Relaxed structures: YNi3AlB

One point defect at a time was put into YNi3AlB: Ni-on-B antisite; Al-on-Y antisite (next to 6 B, 12 Ni and 2 Y); C interstitial. The perfect cell has 36 atoms. Its lattice was held, and the atoms relaxed.

YNi3AlB (P6/mmm), relaxed in r2SCAN:
{"group": "P6/mmm", "cell": {"a": 5.178, "c": 6.653}, "sites": [["Al", "2c", "1/3", "2/3", 0], ["B", "2d", "1/3", "2/3", 0.5], ["Ni", "6i", 0, 0.5, 0.2965], ["Y", "1a", 0, 0, 0], ["Y", "1b", 0, 0, 0.5]]}

YNi3AlB (P6/mmm), relaxed in PBEsol:
{"group": "P6/mmm", "cell": {"a": 5.149, "c": 6.643}, "sites": [["Al", "2c", "1/3", "2/3", 0], ["B", "2d", "1/3", "2/3", 0.5], ["Ni", "6i", 0, 0.5, 0.2963], ["Y", "1a", 0, 0, 0], ["Y", "1b", 0, 0, 0.5]]}

YNi3AlB (P6/mmm), relaxed in r2SCAN+rVV10:
{"group": "P6/mmm", "cell": {"a": 5.162, "c": 6.639}, "sites": [["Al", "2c", "1/3", "2/3", 0], ["B", "2d", "1/3", "2/3", 0.5], ["Ni", "6i", 0, 0.5, 0.2961], ["Y", "1a", 0, 0, 0], ["Y", "1b", 0, 0, 0.5]]}

A neutral Ni-on-B antisite in YNi3AlB (P6/mmm), 36-atom cell, relaxed in r2SCAN:
{"group": "R32", "cell": {"a": 8.968, "c": 19.959}, "sites": [["Al", "3a", 0, 0, 0], ["Al", "6c", 0, 0, 0.3277], ["Al", "9d", 0, 0.3182, 0], ["B", "6c", 0, 0, 0.168], ["B", "9e", 0, 0.3163, 0.5], ["Ni", "3b", 0, 0, 0.5], ["Ni", "18f", 0.0005, 0.1666, 0.8993], ["Ni", "18f", 0.0018, 0.1703, 0.7671], ["Ni", "18f", 0.002, 0.1747, 0.5801], ["Y", "9d", 0, 0.6569, 0], ["Y", "9e", 0, 0.6746, 0.5]]}

A neutral Ni-on-B antisite in YNi3AlB (P6/mmm), 36-atom cell, relaxed in PBEsol:
{"group": "R32", "cell": {"a": 8.918, "c": 19.928}, "sites": [["Al", "3b", 0, 0, 0.5], ["Al", "6c", 0, 0, 0.1731], ["Al", "9e", 0, 0.3171, 0.5], ["B", "6c", 0, 0, 0.332], ["B", "9d", 0, 0.314, 0], ["Ni", "3a", 0, 0, 0], ["Ni", "18f", 0, 0.1667, 0.6008], ["Ni", "18f", 0.0014, 0.1706, 0.2673], ["Ni", "18f", 0.0018, 0.1737, 0.0807], ["Y", "9d", 0, 0.6751, 0], ["Y", "9e", 0, 0.6559, 0.5]]}

A neutral Ni-on-B antisite in YNi3AlB (P6/mmm), 36-atom cell, relaxed in r2SCAN+rVV10:
{"group": "R32", "cell": {"a": 8.941, "c": 19.918}, "sites": [["Al", "3a", 0, 0, 0], ["Al", "6c", 0, 0, 0.3275], ["Al", "9d", 0, 0.3183, 0], ["B", "6c", 0, 0, 0.168], ["B", "9e", 0, 0.3157, 0.5], ["Ni", "3b", 0, 0, 0.5], ["Ni", "18f", 0.0003, 0.1666, 0.8994], ["Ni", "18f", 0.0017, 0.1704, 0.767], ["Ni", "18f", 0.0019, 0.1743, 0.5802], ["Y", "9d", 0, 0.6571, 0], ["Y", "9e", 0, 0.6743, 0.5]]}

A neutral Al-on-Y antisite (next to 6 B, 12 Ni and 2 Y) in YNi3AlB (P6/mmm), 36-atom cell, relaxed in r2SCAN:
{"group": "R-3m", "cell": {"a": 8.968, "c": 19.959}, "sites": [["Al", "3b", 0, 0, 0.5], ["Al", "18f", 0, 0.3349, 0], ["B", "18g", 0, 0.3378, 0.5], ["Ni", "18h", 0.0025, 0.5012, 0.5685], ["Ni", "18h", 0.0091, 0.5046, 0.2325], ["Ni", "18h", 0.0124, 0.5062, 0.1009], ["Y", "3a", 0, 0, 0], ["Y", "6c", 0, 0, 0.1692], ["Y", "6c", 0, 0, 0.3413]]}

A neutral Al-on-Y antisite (next to 6 B, 12 Ni and 2 Y) in YNi3AlB (P6/mmm), 36-atom cell, relaxed in PBEsol:
{"group": "R-3m", "cell": {"a": 8.918, "c": 19.928}, "sites": [["Al", "3b", 0, 0, 0.5], ["Al", "18f", 0, 0.335, 0], ["B", "18g", 0, 0.3378, 0.5], ["Ni", "18h", 0.0025, 0.5012, 0.5687], ["Ni", "18h", 0.0088, 0.5044, 0.2327], ["Ni", "18h", 0.012, 0.506, 0.1008], ["Y", "3a", 0, 0, 0], ["Y", "6c", 0, 0, 0.1692], ["Y", "6c", 0, 0, 0.3411]]}

A neutral Al-on-Y antisite (next to 6 B, 12 Ni and 2 Y) in YNi3AlB (P6/mmm), 36-atom cell, relaxed in r2SCAN+rVV10:
{"group": "R-3m", "cell": {"a": 8.941, "c": 19.918}, "sites": [["Al", "3b", 0, 0, 0.5], ["Al", "18f", 0, 0.3349, 0], ["B", "18g", 0, 0.3378, 0.5], ["Ni", "18h", 0.0024, 0.5012, 0.5687], ["Ni", "18h", 0.009, 0.5045, 0.2326], ["Ni", "18h", 0.0121, 0.506, 0.1008], ["Y", "3a", 0, 0, 0], ["Y", "6c", 0, 0, 0.1691], ["Y", "6c", 0, 0, 0.341]]}

A neutral C interstitial in YNi3AlB (P6/mmm), 36-atom cell, relaxed in r2SCAN:
{"group": "C2/m", "cell": {"a": 14.278, "b": 8.968, "c": 8.431, "beta": 120.84}, "sites": [["Al", "4g", 0, 0.2046, 0], ["Al", "8j", 0.1709, 0.3382, 0.34], ["B", "4h", 0, 0.3351, 0.5], ["B", "8j", 0.1643, 0.1676, 0.8318], ["C", "2a", 0, 0, 0], ["Ni", "4i", 0.0688, 0.5, 0.4352], ["Ni", "4i", 0.0981, 0, 0.8999], ["Ni", "4i", 0.2301, 0, 0.7635], ["Ni", "8j", 0.0161, 0.2562, 0.7326], ["Ni", "8j", 0.1508, 0.2504, 0.5985], ["Ni", "8j", 0.1841, 0.2562, 0.0664], ["Y", "2b", 0, 0.5, 0], ["Y", "2c", 0, 0, 0.5], ["Y", "4i", 0.1553, 0, 0.3115], ["Y", "4i", 0.1669, 0.5, 0.8322]]}

A neutral C interstitial in YNi3AlB (P6/mmm), 36-atom cell, relaxed in PBEsol:
{"group": "C2/m", "cell": {"a": 14.248, "b": 8.918, "c": 8.404, "beta": 121.04}, "sites": [["Al", "4g", 0, 0.2059, 0], ["Al", "8j", 0.1711, 0.3383, 0.3403], ["B", "4h", 0, 0.3351, 0.5], ["B", "8j", 0.1643, 0.1672, 0.8318], ["C", "2a", 0, 0, 0], ["Ni", "4i", 0.0688, 0.5, 0.4351], ["Ni", "4i", 0.0977, 0, 0.9005], ["Ni", "4i", 0.2305, 0, 0.7635], ["Ni", "8j", 0.0159, 0.2559, 0.7326], ["Ni", "8j", 0.1509, 0.2503, 0.5985], ["Ni", "8j", 0.1841, 0.2559, 0.0666], ["Y", "2b", 0, 0.5, 0], ["Y", "2c", 0, 0, 0.5], ["Y", "4i", 0.1549, 0, 0.3108], ["Y", "4i", 0.167, 0.5, 0.8325]]}

A neutral C interstitial in YNi3AlB (P6/mmm), 36-atom cell, relaxed in r2SCAN+rVV10:
{"group": "C2/m", "cell": {"a": 14.247, "b": 8.941, "c": 8.41, "beta": 120.89}, "sites": [["Al", "4g", 0, 0.2049, 0], ["Al", "8j", 0.1708, 0.3381, 0.3398], ["B", "4h", 0, 0.3351, 0.5], ["B", "8j", 0.1643, 0.1676, 0.8317], ["C", "2a", 0, 0, 0], ["Ni", "4i", 0.069, 0.5, 0.4352], ["Ni", "4i", 0.098, 0, 0.9001], ["Ni", "4i", 0.2303, 0, 0.7633], ["Ni", "8j", 0.0159, 0.2561, 0.7327], ["Ni", "8j", 0.1509, 0.2504, 0.5983], ["Ni", "8j", 0.184, 0.256, 0.0666], ["Y", "2b", 0, 0.5, 0], ["Y", "2c", 0, 0, 0.5], ["Y", "4i", 0.1556, 0, 0.3121], ["Y", "4i", 0.1669, 0.5, 0.8323]]}
